Relaxed surfaces of HfZrC2 (R-3m)

Miller indices refer to the conventional cell with roughly a = 3.3 Å, c = 16.2 Å. A slab's termination, or an adsorbate's site, needn't be the most stable one. Unless it was free, the lattice is the bulk crystal's, which may come from another functional.

A (10-14) slab with F added as an adsorbate (C16FHf8Zr8), relaxed in RPBE with the first 16 atoms held:
33
Lattice="0 6.654 0 -6.6545 0 0 0 0 22.0771" pbc="T T F"
Zr -4.991 1.662 6.34
Zr -1.664 1.662 6.34
C -3.327 3.345 6.253
C 0 3.345 6.253
C -3.327 6.636 6.264
C 0 6.636 6.264
Hf -4.991 4.993 6.363
Hf -1.664 4.993 6.363
Hf -3.327 0.002 8.63
Hf 0 0.002 8.63
C -4.991 1.65 8.61
C -1.664 1.65 8.61
Zr -3.327 3.325 8.633
Zr 0 3.325 8.633
C -4.991 5.005 8.602
C -1.664 5.005 8.602
C -3.327 0.015 10.949
C 0 3.315 10.92
C 0 0.015 10.983
Hf -5.005 1.676 10.968
Hf -1.649 1.676 10.968
C -3.327 3.314 10.988
Zr -5.006 4.978 10.968
Zr -1.648 4.978 10.968
Zr -3.327 0.004 13.244
Hf -3.327 3.326 13.229
Zr 0 0.007 13.256
C -4.972 1.667 13.28
C -1.683 1.667 13.28
C -4.97 4.999 13.294
C -1.684 4.999 13.294
Hf 0 3.33 13.526
F 0 3.324 15.483

A (10-14) slab with F added as an adsorbate (C16FHf8Zr8), relaxed in RPBE with the first 16 atoms held:
33
Lattice="0 6.654 0 -6.6545 0 0 0 0 22.0771" pbc="T T F"
Zr -4.991 1.662 6.34
Zr -1.664 1.662 6.34
C -3.327 3.345 6.253
C 0 3.345 6.253
C -3.327 6.636 6.264
C 0 6.636 6.264
Hf -4.991 4.993 6.363
Hf -1.664 4.993 6.363
Hf -3.327 0.002 8.63
Hf 0 0.002 8.63
C -4.991 1.65 8.61
C -1.664 1.65 8.61
Zr -3.327 3.325 8.633
Zr 0 3.325 8.633
C -4.991 5.005 8.602
C -1.664 5.005 8.602
C 0 0.012 10.907
C -3.327 0.013 10.984
Hf -5.006 1.647 10.968
Hf -1.648 1.647 10.968
C -3.327 3.312 10.959
C 0 3.312 10.99
Zr -5.007 5.01 10.968
Zr -1.648 5.01 10.968
Hf -3.327 3.323 13.218
Hf 0 3.321 13.23
Zr -3.327 0.001 13.258
C -4.974 1.694 13.283
C -1.68 1.694 13.283
C -4.972 4.951 13.296
C -1.682 4.951 13.296
Zr 0 6.653 13.565
F 0 0.007 15.528
